Relaxed point defects in Zr7O11N2 (P1)

Each is one defect in a periodic cell, named by the atoms that it adds and removes. Nearby atoms may have rearranged, and its site needn't be the most stable one. Unless it was free, the lattice is the bulk crystal's, which may come from another functional.

Te in place of one Zr atom (N8O44TeZr27, charge +1, atomic moments summing to 0.8 μB), loosely relaxed in r2SCAN:
80
Lattice="5.6535 -1.7176 -7.5088 5.6558 -7.7042 0.0214 -10.5047 -7.7318 -0.0679" pbc="T T T"
Zr 0.569 -11.662 -7.231
O 7.627 -8.205 -7.155
Zr 2.97 -3.968 -7.182
O -0.477 -8.222 -7.126
O 4.439 -13.379 -6.952
O 6.868 -5.645 -6.946
O -3.374 -10.775 -6.73
O 4.693 -10.776 -6.66
O -3.277 -8.141 -6.694
O 4.838 -8.127 -6.668
O 1.932 -13.225 -6.379
O 4.37 -5.511 -6.344
Zr -1.845 -14.394 -6.225
Zr 0.555 -6.687 -6.165
O -0.235 -15.861 -6.143
O 2.247 -10.708 -6.082
O 2.211 -8.137 -6.119
O 4.681 -2.994 -6.078
Zr -1.762 -9.462 -5.786
Zr 6.323 -9.453 -5.758
O -0.198 -10.783 -5.504
Zr 3.554 -12.212 -5.403
Zr 6.009 -4.477 -5.377
O 2.225 -3.126 -5.436
O -0.319 -13.551 -4.952
Zr -4.354 -7.118 -5.019
Zr 3.738 -7.107 -4.998
O 2.114 -5.847 -4.89
O -2.826 -13.289 -4.641
O -0.402 -5.526 -4.586
Zr 1.441 -9.618 -4.457
O 7.901 -8.251 -4.517
O -0.139 -8.226 -4.517
Zr 3.876 -1.897 -4.447
O -2.422 -10.742 -4.228
O 5.702 -10.682 -4.178
O -2.719 -8.271 -4.236
O 5.324 -8.261 -4.208
O -2.923 -5.781 -3.915
O 5.174 -5.761 -3.871
O -5.03 -10.959 -3.752
O 3.092 -10.937 -3.708
Zr 1.289 -4.516 -3.553
Zr -1.208 -12.334 -3.532
N -5.308 -8.347 -3.473
N 2.763 -8.307 -3.386
Zr -1.262 -6.995 -3.161
Zr 6.809 -6.987 -3.127
O 0.645 -10.637 -2.799
Zr -3.614 -9.581 -2.797
O 3.01 -3.021 -2.822
Zr 4.513 -9.578 -2.73
O 0.491 -13.238 -2.355
O 2.944 -5.603 -2.264
N -2.069 -13.896 -2.178
Zr -5.895 -12.158 -2.2
Zr -3.495 -4.416 -2.189
N 0.425 -6.196 -2.134
O -1.763 -11.258 -1.819
O -1.509 -8.576 -1.782
O 0.627 -3.534 -1.811
O 0.833 -0.889 -1.778
Zr -5.878 -7.293 -1.61
Te 2.168 -7.283 -1.581
O -4.669 -13.72 -1.391
O -4.226 -11.129 -1.373
O -2.213 -5.972 -1.38
O -1.804 -3.364 -1.32
N -4.147 -8.465 -1.003
N 3.848 -8.367 -0.949
Zr -0.245 -10.26 -0.833
Zr 2.188 -2.545 -0.822
Zr -2.833 -12.597 -0.639
O -6.819 -8.845 -0.562
Zr -0.417 -4.861 -0.615
O 1.255 -8.805 -0.415
N -6.665 -11.487 -0.249
N -4.241 -3.767 -0.203
Zr -2.432 -7.72 -0.035
Zr 5.643 -7.684 0.015

Te in place of one Zr atom (N8O44TeZr27, charge +2), relaxed in HSE06:
80
Lattice="5.6535 -1.7176 -7.5088 5.6558 -7.7042 0.0214 -10.5047 -7.7318 -0.0679" pbc="T T T"
Zr 0.794 -17.123 -7.548
Zr 0.576 -11.665 -7.234
O 7.61 -8.22 -7.242
Zr 2.97 -3.975 -7.192
O -0.497 -8.213 -7.125
O 4.449 -13.365 -6.932
O 6.877 -5.643 -6.915
O -3.371 -10.775 -6.733
O 4.735 -10.767 -6.673
O -3.302 -8.143 -6.675
O 4.84 -8.123 -6.625
O 1.941 -13.225 -6.376
O 4.376 -5.527 -6.346
Zr -1.841 -14.404 -6.229
Zr 0.545 -6.684 -6.167
O -0.251 -15.874 -6.12
O 2.265 -10.711 -6.079
O 2.223 -8.142 -6.083
O 4.676 -3.014 -6.089
Zr -1.776 -9.464 -5.773
Zr 6.28 -9.429 -5.662
O -0.192 -10.755 -5.528
O 2.178 -3.094 -5.509
Zr 3.563 -12.214 -5.397
Zr 6.031 -4.469 -5.358
O -0.331 -13.55 -4.963
Zr -4.366 -7.109 -5.002
Zr 3.716 -7.068 -4.985
O 2.114 -5.818 -4.912
O -2.825 -13.316 -4.625
Zr 1.405 -9.635 -4.457
O 7.847 -8.265 -4.542
O -0.16 -8.231 -4.533
O -0.392 -5.53 -4.55
Zr 3.874 -1.91 -4.456
O -2.425 -10.757 -4.222
O -2.729 -8.27 -4.22
O 5.251 -8.262 -4.166
O 5.7 -10.672 -4.118
O -2.905 -5.773 -3.914
O 5.188 -5.758 -3.871
O -5.047 -10.957 -3.754
O 3.077 -10.901 -3.704
Zr -1.21 -12.354 -3.516
N -5.325 -8.359 -3.474
Zr 1.293 -4.533 -3.547
N 2.665 -8.274 -3.306
Zr -1.256 -7.031 -3.16
Zr 6.802 -6.985 -3.107
O 0.615 -10.697 -2.833
Zr -3.633 -9.582 -2.795
O 2.994 -3.069 -2.848
Zr 4.459 -9.556 -2.71
O 0.519 -13.268 -2.354
O 2.981 -5.672 -2.252
N -2.074 -13.912 -2.171
Zr -5.898 -12.167 -2.194
Zr -3.49 -4.421 -2.189
N 0.494 -6.345 -2.114
O -1.754 -11.287 -1.801
O -1.546 -8.597 -1.778
O 0.682 -3.66 -1.783
O 0.766 -0.931 -1.762
Zr -5.882 -7.303 -1.598
Te 2.173 -7.301 -1.577
O -4.649 -13.724 -1.392
O -4.233 -11.136 -1.372
O -2.147 -5.953 -1.389
O -1.775 -3.336 -1.307
N -4.145 -8.465 -0.993
Zr -0.252 -10.259 -0.858
N 3.808 -8.296 -0.931
Zr 2.188 -2.561 -0.813
O 1.294 -8.812 -0.659
Zr -2.832 -12.602 -0.623
O -6.813 -8.873 -0.585
Zr -0.394 -4.886 -0.566
N -6.674 -11.5 -0.256
N -4.242 -3.75 -0.209
Zr -2.426 -7.727 -0.025

Te in place of one Zr atom (N8O44TeZr27, charge +1, atomic moments summing to 0.7 μB), relaxed in HSE06:
80
Lattice="5.6535 -1.7176 -7.5088 5.6558 -7.7042 0.0214 -10.5047 -7.7318 -0.0679" pbc="T T T"
Zr 0.573 -11.654 -7.236
O 7.629 -8.206 -7.165
Zr 2.971 -3.96 -7.188
O -0.482 -8.22 -7.125
O 4.444 -13.372 -6.949
O 6.874 -5.64 -6.941
O -3.373 -10.773 -6.736
O 4.691 -10.775 -6.667
O -3.281 -8.137 -6.69
O 4.838 -8.124 -6.663
O 1.937 -13.22 -6.381
O 4.374 -5.508 -6.344
Zr -1.841 -14.395 -6.226
Zr 0.558 -6.688 -6.167
O -0.233 -15.861 -6.137
O 2.25 -10.705 -6.083
O 2.214 -8.136 -6.115
O 4.684 -2.992 -6.081
Zr -1.765 -9.458 -5.774
Zr 6.319 -9.456 -5.745
O -0.196 -10.764 -5.52
Zr 3.557 -12.211 -5.404
Zr 6.01 -4.477 -5.378
O 2.225 -3.11 -5.45
O -0.326 -13.553 -4.951
Zr -4.359 -7.113 -5.017
Zr 3.734 -7.1 -4.997
O 2.108 -5.845 -4.889
O -2.83 -13.3 -4.64
O -0.401 -5.534 -4.587
Zr 1.436 -9.619 -4.457
O 7.895 -8.254 -4.521
O -0.144 -8.226 -4.52
Zr 3.873 -1.902 -4.448
O -2.42 -10.747 -4.225
O 5.7 -10.686 -4.172
O -2.726 -8.273 -4.233
O 5.318 -8.261 -4.207
O -2.915 -5.782 -3.919
O 5.181 -5.76 -3.872
O -5.036 -10.96 -3.756
O 3.081 -10.94 -3.71
Zr -1.221 -12.351 -3.521
N -5.309 -8.35 -3.475
Zr 1.271 -4.533 -3.542
N 2.764 -8.314 -3.396
Zr -1.262 -6.998 -3.158
Zr 6.804 -6.99 -3.124
O 0.651 -10.637 -2.793
Zr -3.627 -9.579 -2.804
O 3.014 -3.028 -2.82
Zr 4.49 -9.57 -2.742
O 0.496 -13.245 -2.359
O 2.959 -5.613 -2.26
N -2.072 -13.897 -2.178
Zr -5.897 -12.155 -2.199
Zr -3.497 -4.416 -2.188
N 0.421 -6.194 -2.135
O -1.754 -11.269 -1.812
O -1.515 -8.57 -1.778
O 0.645 -3.551 -1.802
O 0.817 -0.887 -1.775
Zr -5.875 -7.294 -1.606
Te 2.178 -7.285 -1.578
O -4.658 -13.712 -1.394
O -4.229 -11.126 -1.373
O -2.205 -5.964 -1.383
O -1.802 -3.357 -1.322
N -4.145 -8.465 -1.004
N 3.849 -8.363 -0.949
Zr -0.24 -10.261 -0.831
Zr 2.193 -2.546 -0.82
Zr -2.833 -12.592 -0.636
O -6.809 -8.853 -0.576
Zr -0.416 -4.857 -0.609
O 1.262 -8.816 -0.421
N -6.666 -11.486 -0.25
N -4.241 -3.766 -0.207
Zr -4.858 -15.411 -0.052
Zr -2.429 -7.718 -0.035

Te in place of one Zr atom (N8O44TeZr27), loosely relaxed in HSE06:
80
Lattice="5.6535 -1.7176 -7.5088 5.6558 -7.7042 0.0214 -10.5047 -7.7318 -0.0679" pbc="T T T"
Zr 0.564 -11.658 -7.236
O -0.469 -8.247 -7.117
Zr 2.952 -3.969 -7.138
O 4.434 -13.382 -6.991
O 7.58 -8.207 -6.979
O 6.862 -5.629 -6.968
O -3.358 -10.764 -6.721
O 4.632 -10.775 -6.683
O -3.271 -8.133 -6.707
O 4.808 -8.111 -6.689
O 1.933 -13.221 -6.389
O 4.364 -5.492 -6.318
Zr -1.865 -14.416 -6.211
Zr 0.571 -6.71 -6.178
O -0.218 -15.86 -6.135
O 2.22 -10.712 -6.083
O 2.21 -8.156 -6.101
O 4.699 -2.982 -6.093
Zr -1.761 -9.452 -5.771
Zr 6.359 -9.48 -5.841
O -0.203 -10.777 -5.506
Zr 3.556 -12.21 -5.42
Zr 5.998 -4.48 -5.386
O 2.284 -3.086 -5.374
Zr -4.36 -7.115 -5.02
Zr 3.774 -7.112 -5.023
O -0.322 -13.557 -4.933
O 2.107 -5.865 -4.883
O -0.416 -5.567 -4.681
O -2.836 -13.288 -4.648
Zr 1.436 -9.626 -4.468
O -0.128 -8.233 -4.496
O 7.984 -8.229 -4.403
Zr 3.878 -1.905 -4.429
O -2.731 -8.277 -4.255
O -2.413 -10.74 -4.227
O 5.654 -10.74 -4.23
O 5.372 -8.277 -4.229
O -2.924 -5.778 -3.925
O 5.183 -5.771 -3.872
O -5.025 -10.967 -3.761
O 3.081 -10.959 -3.717
Zr -1.227 -12.347 -3.527
N -5.281 -8.343 -3.465
Zr 1.199 -4.568 -3.53
N 2.852 -8.357 -3.449
Zr -1.27 -6.95 -3.151
Zr 6.815 -6.996 -3.125
O 0.671 -10.596 -2.762
Zr -3.609 -9.58 -2.808
Zr 4.571 -9.644 -2.778
O 3.05 -3.025 -2.773
O 0.477 -13.231 -2.36
O 2.963 -5.66 -2.283
N -2.068 -13.872 -2.173
Zr -5.913 -12.155 -2.199
N 0.251 -5.939 -2.225
Zr -3.502 -4.42 -2.181
O -1.782 -11.233 -1.833
O -1.49 -8.538 -1.782
O 0.605 -3.399 -1.822
O 0.856 -0.843 -1.759
Te 2.29 -7.405 -1.703
Zr -5.869 -7.295 -1.619
O -4.666 -13.703 -1.387
O -4.248 -11.121 -1.379
O -2.294 -5.979 -1.361
O -1.833 -3.345 -1.319
N -4.15 -8.478 -1.009
N 3.872 -8.387 -0.954
Zr -0.235 -10.269 -0.81
Zr 2.202 -2.537 -0.816
Zr -2.845 -12.574 -0.652
Zr -0.433 -4.823 -0.651
O -6.801 -8.849 -0.574
N -6.669 -11.498 -0.242
O 1.242 -8.911 -0.183
N -4.241 -3.81 -0.212
Zr -4.838 -15.407 -0.047
Zr -2.446 -7.71 -0.045

Te in place of one Zr atom (N8O44TeZr27, charge -1, atomic moments summing to 0.7 μB), loosely relaxed in HSE06:
80
Lattice="5.6535 -1.7176 -7.5088 5.6558 -7.7042 0.0214 -10.5047 -7.7318 -0.0679" pbc="T T T"
Zr 11.271 -9.421 -7.458
Zr 0.569 -11.721 -7.194
O -0.499 -8.222 -7.163
Zr 2.916 -4.065 -7.054
O 4.431 -13.305 -6.968
O 6.849 -5.654 -7.038
O 4.611 -10.718 -6.801
O 7.498 -8.231 -6.822
O -3.451 -10.799 -6.701
O -3.271 -8.175 -6.733
O 4.756 -8.094 -6.682
O 1.896 -13.268 -6.412
O 4.389 -5.501 -6.319
O -0.22 -15.844 -6.153
Zr -1.879 -14.419 -6.178
Zr 0.556 -6.759 -6.244
O 2.178 -8.217 -6.095
O 2.259 -10.76 -6.038
O 4.618 -2.978 -6.037
Zr 6.273 -9.556 -5.916
Zr -1.728 -9.493 -5.811
O -0.159 -10.818 -5.459
Zr 5.967 -4.484 -5.393
Zr 3.719 -12.095 -5.319
O 2.183 -3.097 -5.237
O 2.104 -5.868 -5.075
Zr 1.339 -14.803 -5.043
Zr 3.788 -7.131 -5.025
O -0.329 -13.57 -4.915
O -2.851 -13.241 -4.672
O -0.424 -5.762 -4.694
Zr 1.426 -9.648 -4.462
O -0.151 -8.318 -4.52
O 5.341 -10.984 -4.412
Zr 3.891 -1.836 -4.375
O -2.717 -8.252 -4.298
O 8.111 -8.099 -4.304
O -2.374 -10.709 -4.218
O 5.426 -8.432 -4.219
O 5.181 -5.868 -3.893
O -2.891 -5.729 -3.941
O -4.997 -11.015 -3.772
O 2.996 -10.905 -3.627
Zr 1.114 -4.68 -3.639
Zr -1.222 -12.345 -3.523
N -5.2 -8.322 -3.477
N 2.88 -8.291 -3.449
Zr -1.299 -7.006 -3.161
Zr 6.816 -7.01 -3.114
O 0.609 -10.654 -2.776
Zr -3.586 -9.568 -2.806
Zr 4.584 -9.707 -2.717
O 2.837 -5.1 -2.694
O 3.309 -2.546 -2.556
O 0.468 -13.299 -2.334
N -2.095 -13.883 -2.168
Zr -5.932 -12.13 -2.205
N 0.258 -6.022 -2.21
Zr -3.526 -4.465 -2.175
O 0.611 -3.359 -1.986
O -1.768 -11.291 -1.821
O -1.612 -8.623 -1.846
Te 2.464 -7.404 -1.68
O 0.829 -0.821 -1.725
Zr -5.944 -7.355 -1.648
O -4.725 -13.691 -1.374
O -4.218 -11.09 -1.377
O -2.325 -6.063 -1.392
O -1.816 -3.486 -1.299
N -4.224 -8.5 -0.97
N 3.88 -8.643 -0.919
Zr -0.249 -10.279 -0.845
Zr 2.209 -2.517 -0.822
Zr -0.389 -4.867 -0.668
Zr -2.871 -12.563 -0.629
O -6.872 -8.789 -0.348
N -4.265 -3.834 -0.251
N -6.67 -11.503 -0.221
O 1.254 -8.944 -0.156
Zr -2.527 -7.723 -0.071

Te in place of one Zr atom (N8O44TeZr27, charge -2), loosely relaxed in HSE06:
80
Lattice="5.6535 -1.7176 -7.5088 5.6558 -7.7042 0.0214 -10.5047 -7.7318 -0.0679" pbc="T T T"
Zr 5.601 -1.77 -7.493
O -0.491 -8.221 -7.192
Zr 0.586 -11.767 -7.121
O 7.648 -8.305 -7.109
O 4.456 -13.342 -7.014
O 6.883 -5.751 -7.029
Zr 2.941 -4.055 -7.048
O -3.549 -10.941 -6.915
O 4.552 -10.755 -6.786
O -3.234 -8.238 -6.679
O 4.836 -8.113 -6.713
O 1.987 -13.266 -6.392
Zr -1.874 -14.449 -6.266
O 4.426 -5.498 -6.279
Zr 0.591 -6.789 -6.222
O -0.22 -15.899 -6.127
O 2.229 -8.181 -6.132
O 2.228 -10.732 -6.011
O 4.65 -2.984 -5.988
Zr 6.382 -9.494 -5.906
Zr -1.598 -9.492 -5.743
Zr 6.047 -4.435 -5.391
Zr 3.709 -12.126 -5.337
O -0.154 -10.934 -5.259
O 2.241 -3.064 -5.213
Zr -4.236 -7.143 -5.066
O -0.313 -13.627 -4.997
Zr 3.828 -7.183 -5.021
O 2.145 -5.901 -4.858
O -2.832 -13.318 -4.696
O -0.432 -5.761 -4.719
O 7.946 -8.149 -4.621
O -0.103 -8.351 -4.541
O 5.391 -10.959 -4.427
O -2.588 -10.835 -4.369
Zr 1.518 -9.658 -4.371
Zr -6.602 -9.508 -4.443
O 5.434 -8.418 -4.258
O -2.617 -8.313 -4.247
O -2.88 -5.809 -3.928
O 5.191 -5.871 -3.814
O -5.136 -10.993 -3.67
Zr -1.227 -12.42 -3.597
O 3.028 -11.032 -3.629
Zr 1.121 -4.555 -3.632
N 2.955 -8.391 -3.498
N -5.087 -8.32 -3.542
Zr 6.825 -7.083 -3.156
Zr -1.257 -6.984 -3.133
Zr -3.588 -9.622 -2.822
O 0.732 -10.581 -2.66
Zr 4.546 -9.664 -2.688
O 2.846 -3.97 -2.679
O -7.257 -9.139 -2.479
O 0.44 -13.347 -2.391
N -2.094 -13.925 -2.21
N 0.288 -5.917 -2.235
Zr -3.562 -4.523 -2.153
Zr -5.839 -12.297 -2.127
O -1.732 -11.3 -1.915
O 0.522 -3.294 -1.927
O -1.555 -8.612 -1.819
O 6.314 -8.523 -1.799
Zr -6.046 -7.542 -1.684
Te 2.512 -7.242 -1.673
O -4.184 -11.212 -1.37
O -2.299 -6.075 -1.386
O -4.622 -13.761 -1.306
O -1.865 -3.449 -1.265
N -4.232 -8.604 -0.975
Zr 2.286 -2.539 -0.98
N 3.82 -8.593 -0.88
Zr -0.226 -10.284 -0.812
Zr -0.4 -4.814 -0.659
Zr -2.77 -12.626 -0.644
N -6.617 -11.5 -0.276
N -4.236 -3.884 -0.194
O -6.816 -8.847 -0.08
Zr -2.529 -7.757 -0.073
O 1.222 -9.016 -0.016

Te in place of one Zr atom (N8O44TeZr27, charge -3, atomic moments summing to 0.7 μB), loosely relaxed in HSE06:
80
Lattice="5.6535 -1.7176 -7.5088 5.6558 -7.7042 0.0214 -10.5047 -7.7318 -0.0679" pbc="T T T"
Zr 0.567 -11.741 -7.184
O -0.476 -8.251 -7.184
Zr 3.054 -4.078 -7.218
O 6.912 -10.695 -7.14
O 6.848 -5.541 -7.087
O 4.397 -10.926 -7.039
O 4.433 -13.445 -6.9
O 7.375 -8.024 -6.883
O -3.257 -8.13 -6.753
O -3.461 -10.761 -6.628
O 4.763 -8.184 -6.599
O 1.908 -13.23 -6.42
Zr 0.556 -6.751 -6.266
O 4.405 -5.527 -6.322
O -0.238 -15.843 -6.154
Zr -1.866 -14.369 -6.211
O 2.164 -8.173 -6.184
O 2.236 -10.721 -5.977
O 4.562 -2.981 -6.017
Zr -1.733 -9.493 -5.845
Zr 6.555 -9.356 -5.595
O -0.193 -10.834 -5.489
Zr 3.755 -12.099 -5.416
Zr 5.953 -4.485 -5.394
Zr -4.294 -7.098 -5.082
O 2.117 -5.883 -5.06
Zr 3.761 -7.16 -5.018
O -0.315 -13.571 -4.893
O 2.256 -3.071 -4.837
O -2.876 -13.262 -4.695
O -0.373 -5.709 -4.672
O 5.314 -10.91 -4.562
O -0.167 -8.311 -4.588
Zr 1.377 -9.698 -4.43
Zr -6.548 -9.583 -4.416
O 8.022 -8.173 -4.396
O -2.724 -8.28 -4.345
O -2.341 -10.718 -4.161
O 5.434 -8.372 -4.053
O -2.873 -5.784 -3.978
O 5.151 -5.827 -3.889
O -4.984 -11.004 -3.785
Zr 1.174 -4.609 -3.681
O 2.986 -10.98 -3.588
N 2.847 -8.354 -3.566
Zr -1.156 -12.303 -3.495
N -5.165 -8.296 -3.491
Zr -1.29 -7.009 -3.199
Zr 6.799 -6.944 -3.063
O 0.521 -10.913 -2.945
Zr -3.551 -9.553 -2.797
Zr 4.508 -9.808 -2.736
O 2.807 -5.04 -2.586
O -7.038 -10.175 -2.518
O -5.134 -5.706 -2.298
N -2.069 -13.826 -2.195
Zr -5.947 -12.125 -2.196
N 0.261 -6.036 -2.205
Zr -3.498 -4.56 -2.171
O 0.629 -3.284 -2.079
O -1.701 -8.619 -1.96
Te 1.847 -7.916 -1.863
O -1.657 -11.273 -1.741
Zr -5.969 -7.406 -1.646
O 1.149 -0.697 -1.624
O -4.745 -13.716 -1.403
O -4.169 -11.118 -1.4
O -2.296 -6.128 -1.402
O -1.768 -3.624 -1.279
N 4.145 -8.783 -0.97
N -4.258 -8.541 -0.958
Zr -0.1 -10.178 -0.937
Zr 2.191 -2.442 -0.85
Zr -2.806 -12.539 -0.614
Zr -0.288 -4.983 -0.603
O -6.891 -8.776 -0.286
N -4.258 -3.818 -0.318
N -6.641 -11.485 -0.199
Zr -2.557 -7.755 -0.075
Zr 5.599 -7.716 0.02

Te in place of one Zr atom (N8O44TeZr27, charge -4), relaxed in HSE06:
80
Lattice="5.6535 -1.7176 -7.5088 5.6558 -7.7042 0.0214 -10.5047 -7.7318 -0.0679" pbc="T T T"
Zr 0.522 -11.648 -7.236
Zr 2.949 -3.936 -7.205
O 6.885 -5.832 -7.135
O 4.425 -13.374 -7.046
O 4.479 -10.801 -6.867
O -0.571 -8.278 -6.887
O -3.293 -8.167 -6.781
O -3.478 -10.89 -6.741
O 4.875 -8.124 -6.664
O 1.942 -13.186 -6.42
O 4.344 -5.453 -6.354
Zr -1.76 -14.413 -6.251
O 2.201 -8.098 -6.276
O -0.143 -15.819 -6.165
Zr 0.555 -6.809 -6.208
O 4.58 -2.947 -6.177
O 2.176 -10.696 -6.08
Zr -1.837 -9.616 -5.954
Zr 6.181 -9.632 -5.863
O 7.802 -8.512 -5.912
Zr 3.578 -12.185 -5.419
O -0.257 -10.858 -5.438
Zr 5.938 -4.505 -5.395
Zr -4.226 -7.163 -5.083
O 2.177 -3.234 -5.109
Zr 3.774 -7.199 -4.958
O -0.289 -13.57 -4.936
O 2.092 -5.978 -4.81
O -0.481 -5.712 -4.767
O -2.868 -13.335 -4.734
O 5.273 -10.963 -4.491
Zr 3.809 -1.805 -4.511
Zr 1.414 -9.688 -4.418
O -2.552 -8.339 -4.39
O -2.544 -10.854 -4.281
O 0.095 -8.194 -4.283
O 5.625 -8.445 -4.093
O -2.902 -5.877 -3.963
O -5.194 -11.099 -3.88
O 5.156 -5.886 -3.914
N 2.996 -8.613 -3.776
O -1.896 -15.598 -3.747
O 2.898 -11.162 -3.661
N -5.001 -8.437 -3.654
Zr 1.051 -4.606 -3.668
Zr -1.216 -12.327 -3.56
Zr -1.232 -7 -3.191
Zr 6.851 -6.968 -3.077
Zr 4.384 -9.783 -2.855
O 0.54 -10.773 -2.786
Zr -3.477 -9.591 -2.831
O -6.916 -9.875 -2.518
O -5.183 -5.801 -2.385
O 2.58 -4.341 -2.383
Zr -5.938 -12.186 -2.17
N 0.153 -5.85 -2.239
N -2.041 -13.694 -2.149
Zr -3.631 -4.603 -2.144
Zr -6.187 -7.653 -2.046
O 0.418 -3.17 -1.975
O -1.826 -11.138 -1.878
O -1.647 -8.571 -1.885
O 1.16 -0.686 -1.606
Te 2.879 -6.752 -1.479
O -4.572 -13.664 -1.442
O -4.257 -11.102 -1.447
O -2.341 -6.032 -1.353
O -1.97 -3.413 -1.313
N -4.285 -8.501 -1.063
N 3.935 -8.534 -1.091
Zr 2.211 -2.582 -0.997
Zr -0.243 -10.292 -0.828
Zr -2.853 -12.518 -0.681
Zr -0.482 -4.785 -0.683
O -6.897 -8.765 -0.335
N -6.595 -11.433 -0.195
N -4.304 -3.825 -0.228
O 1.217 -8.902 -0.104
Zr -2.622 -7.725 -0.12
Zr 5.622 -7.707 -0.037

F in place of one N atom (FN7O44Zr28, charge +2), loosely relaxed in r2SCAN:
80
Lattice="5.6535 -1.7176 -7.5088 5.6558 -7.7042 0.0214 -10.5047 -7.7318 -0.0679" pbc="T T T"
Zr 3.213 -9.435 -7.522
Zr 0.556 -11.693 -7.189
Zr 3.014 -4.003 -7.183
O -0.497 -8.225 -7.104
O 7.516 -8.098 -7.14
O 4.476 -13.373 -6.929
O 6.81 -5.485 -6.876
O -3.309 -10.675 -6.762
O 4.687 -10.768 -6.671
O -3.296 -8.085 -6.694
O 4.812 -8.136 -6.654
O 1.974 -13.193 -6.376
O 4.227 -5.606 -6.421
O -0.265 -15.875 -6.151
Zr -1.862 -14.398 -6.242
O 2.244 -10.696 -6.055
O 2.202 -8.112 -6.116
Zr 0.561 -6.671 -6.122
O 4.747 -3.034 -6.025
Zr -1.721 -9.441 -5.906
Zr 6.338 -9.371 -5.786
O -0.233 -10.763 -5.472
Zr 3.592 -12.187 -5.384
O 2.239 -3.123 -5.418
Zr -4.185 -11.966 -5.232
O -0.274 -13.511 -4.997
Zr -4.348 -7.105 -5.038
Zr 3.732 -7.063 -4.972
O 2.082 -5.813 -4.915
O -2.755 -13.404 -4.61
O 7.892 -8.293 -4.513
O -0.115 -8.19 -4.5
Zr 3.921 -1.85 -4.465
Zr 1.446 -9.621 -4.432
O -0.405 -5.534 -4.448
O -2.614 -10.918 -4.295
O 5.689 -10.612 -4.188
O -2.687 -8.354 -4.25
O 5.328 -8.198 -4.205
O -2.951 -5.839 -3.934
O 5.246 -5.678 -3.9
O 3.081 -10.98 -3.692
Zr 1.467 -4.282 -3.722
O -5.094 -10.88 -3.644
Zr -1.184 -12.412 -3.483
N -5.278 -8.299 -3.466
N 2.782 -8.347 -3.397
Zr -1.374 -7.058 -3.232
Zr 6.792 -6.996 -3.127
O 0.66 -10.628 -2.777
Zr 4.461 -9.548 -2.766
O 2.979 -2.954 -2.839
Zr -3.621 -9.565 -2.713
O 2.885 -5.579 -2.388
O 0.498 -13.248 -2.342
Zr -5.94 -12.197 -2.199
Zr -3.476 -4.429 -2.158
N -2.066 -13.9 -2.148
F 0.307 -6.528 -1.97
O -1.756 -11.232 -1.84
O -1.583 -8.58 -1.792
O 0.745 -3.868 -1.835
O 0.825 -0.971 -1.791
Zr -5.887 -7.313 -1.609
Zr 2.323 -7.358 -1.547
O -4.691 -13.758 -1.409
O -2.145 -5.963 -1.412
O -4.233 -11.145 -1.339
O -1.75 -3.35 -1.341
N -4.174 -8.478 -0.962
N 3.925 -8.443 -0.914
Zr -0.205 -10.251 -0.825
Zr 2.144 -2.562 -0.839
Zr -2.831 -12.561 -0.626
O -6.82 -8.857 -0.54
Zr -0.451 -4.788 -0.463
O 1.28 -8.795 -0.412
N -6.7 -11.505 -0.27
N -4.222 -3.776 -0.212
Zr 5.655 -7.703 0.019

F in place of one N atom (FN7O44Zr28), relaxed in r2SCAN:
80
Lattice="5.6535 -1.7176 -7.5088 5.6558 -7.7042 0.0214 -10.5047 -7.7318 -0.0679" pbc="T T T"
Zr -4.792 -9.429 -7.493
Zr 3.401 -9.373 -7.375
O -0.378 -8.204 -7.194
Zr 2.983 -3.917 -7.229
O 7.618 -8.354 -7.005
O 4.399 -13.259 -6.94
Zr 0.381 -12.145 -6.859
O -3.032 -8.334 -6.941
O 6.824 -5.742 -6.944
O 4.984 -10.708 -6.773
O -3.404 -10.887 -6.66
O 4.914 -8.026 -6.645
O 2.307 -10.935 -6.367
O 4.314 -5.483 -6.408
O 1.776 -13.606 -6.333
Zr -1.942 -14.491 -6.178
O 2.139 -8.144 -6.194
Zr 0.565 -6.651 -6.204
O -0.137 -15.819 -5.969
O 4.635 -2.98 -6.037
Zr -1.68 -9.36 -5.772
Zr 6.289 -9.376 -5.601
O -0.095 -10.683 -5.515
O 2.123 -3.097 -5.495
Zr 5.927 -4.553 -5.409
Zr 3.923 -11.851 -5.263
O -0.39 -13.296 -5.132
Zr 3.727 -7.186 -4.96
O 2.137 -5.856 -4.953
Zr 1.565 -9.609 -4.683
O -2.878 -13.284 -4.608
O -0.2 -8.243 -4.567
Zr -4.462 -6.927 -4.552
O -0.312 -5.588 -4.603
O 7.962 -8.212 -4.41
Zr 3.908 -1.874 -4.398
O -2.818 -8.236 -4.251
O 5.48 -10.847 -4.185
O -2.317 -10.669 -4.224
O 5.436 -8.251 -4.024
O 5.111 -5.788 -3.873
O -2.752 -5.7 -3.916
O -4.89 -11.019 -3.745
O 2.845 -10.939 -3.675
Zr -1.188 -12.276 -3.48
Zr 1.292 -4.662 -3.486
N 2.666 -8.264 -3.41
N -5.334 -8.452 -3.284
Zr -1.24 -6.983 -3.159
Zr 6.808 -6.921 -3.026
O 0.439 -10.914 -2.835
Zr -3.441 -9.708 -2.801
Zr 4.284 -9.552 -2.835
O 3.074 -2.955 -2.795
O -5.044 -5.846 -2.738
O 2.927 -5.525 -2.371
N -1.983 -13.791 -2.162
Zr -5.919 -12.115 -2.215
Zr -3.551 -4.489 -2.174
N 0.378 -6.145 -2.13
O -1.981 -11.179 -1.829
O -1.614 -8.611 -1.784
O 0.652 -3.468 -1.829
Zr -6.09 -7.335 -1.568
Zr 2.233 -7.289 -1.566
O 1.153 -0.735 -1.622
O -4.637 -13.62 -1.382
O -1.872 -3.388 -1.408
O -2.221 -5.998 -1.337
O -4.361 -10.884 -1.214
F -4.026 -8.053 -1.068
N 4.015 -8.416 -0.984
Zr -0.253 -10.279 -0.921
O 1.382 -9.001 -0.813
Zr 2.161 -2.524 -0.794
Zr -0.46 -4.8 -0.666
Zr -2.891 -12.526 -0.504
O -6.684 -8.966 -0.476
N -6.775 -11.648 -0.251
N -4.291 -3.85 -0.272
